Relaxed point defects in Sc2ZrN2 (P-3m1)

Each is one defect in a periodic cell, named by the atoms that it adds and removes. Nearby atoms may have rearranged, and its site needn't be the most stable one. Unless it was free, the lattice is the bulk crystal's, which may come from another functional.

One N vacancy (N23Sc24Zr12, net moment 0.8 μB), relaxed in r2SCAN+rVV10:
59
Lattice="6.4641 0 -7.9016 -3.232 5.5981 -7.9016 3.232 5.5981 7.9016" pbc="T T T"
Sc 3.232 3.762 -10.399
Sc 1.571 6.506 -10.447
Sc 4.893 6.504 -10.447
N 1.606 4.656 -9.265
N 4.858 4.655 -9.265
Zr 1.624 2.809 -7.906
Zr 4.843 2.808 -7.899
Zr 0.019 5.608 -7.904
Zr 3.233 5.567 -7.872
Zr 6.446 5.61 -7.904
Zr 4.875 8.414 -7.872
Zr 6.459 11.187 -7.899
N 4.852 0.933 -6.541
N 0.004 3.73 -6.547
N 3.232 3.729 -6.539
N 6.463 3.729 -6.541
N -1.618 6.534 -6.541
N 1.61 6.524 -6.53
N 4.857 6.529 -6.53
N 3.229 9.339 -6.53
N 6.467 9.331 -6.539
Sc 3.229 1.866 -5.411
Sc 6.464 1.866 -5.37
Sc -1.614 4.662 -5.411
Sc 1.614 4.664 -5.394
Sc 4.851 4.669 -5.397
Sc 0.001 7.459 -5.397
Sc 3.232 7.464 -5.412
Sc 6.466 7.463 -5.394
Sc 4.843 10.264 -5.397
Sc 1.614 0.93 -2.497
Sc 0.003 3.732 -2.497
Sc 3.258 3.717 -2.497
Sc 6.465 3.784 -2.546
Sc 1.618 6.528 -2.499
Sc 4.85 6.534 -2.499
Sc 8.079 6.534 -2.497
Sc -0.026 9.316 -2.497
Sc 3.229 9.33 -2.499
N 0 1.866 -1.35
N 3.218 1.862 -1.363
N 1.618 4.662 -1.358
N 4.846 4.678 -1.364
N 8.084 4.679 -1.363
N 0.012 7.46 -1.364
N 3.232 7.464 -1.355
N 6.465 7.467 -1.358
N 1.613 10.263 -1.358
Zr 1.626 2.799 0.002
Zr 4.82 2.814 0.03
Zr 3.237 5.586 -0.005
Zr 6.463 5.577 -0.003
Zr 1.603 8.399 -0.005
N 3.229 3.734 1.362
N 1.616 6.535 1.355
N 4.845 6.529 1.355
Sc 1.618 4.668 2.491
Sc 4.848 4.667 2.508
Sc 3.232 7.464 2.492
